Relaxed point defects in LaPd (Cmcm)

Each is one defect in a periodic cell, named by the atoms that it adds and removes. Nearby atoms may have rearranged, and its site needn't be the most stable one. Unless it was free, the lattice is the bulk crystal's, which may come from another functional.

One interstitial H atom (HLa12Pd12), relaxed in r2SCAN with the lattice free:
25
Lattice="4.273 0.0118 4.1138 -4.273 -0.0118 4.1138 2.0876 -17.5973 0" pbc="T T T"
La 2.077 -15.949 0.966
La -0.023 -7.45 1.033
Pd 2.094 -12.669 1.17
Pd 0.038 -16.649 3.089
Pd 4.133 -16.635 3.089
La -0.171 -13.363 3.089
La 4.352 -13.35 3.089
La 2.099 -10.159 3.089
Pd -2.156 -6.908 3.089
Pd 2.115 -6.911 3.089
Pd -0.014 -4.813 3.089
La 0.006 -1.594 3.089
Pd 2.094 -12.669 5.009
Pd -0.041 -10.66 5.144
Pd 4.232 -10.649 5.148
La -0.023 -7.45 5.145
La -2.148 -4.284 5.147
La 2.125 -4.272 5.145
Pd -2.138 -1.094 5.146
Pd 2.135 -1.083 5.146
La 2.077 -15.949 5.212
H 2.09 -14.645 7.203
La 2.096 -10.102 7.203
Pd -0.018 -4.822 7.203
La 0.004 -1.629 7.203
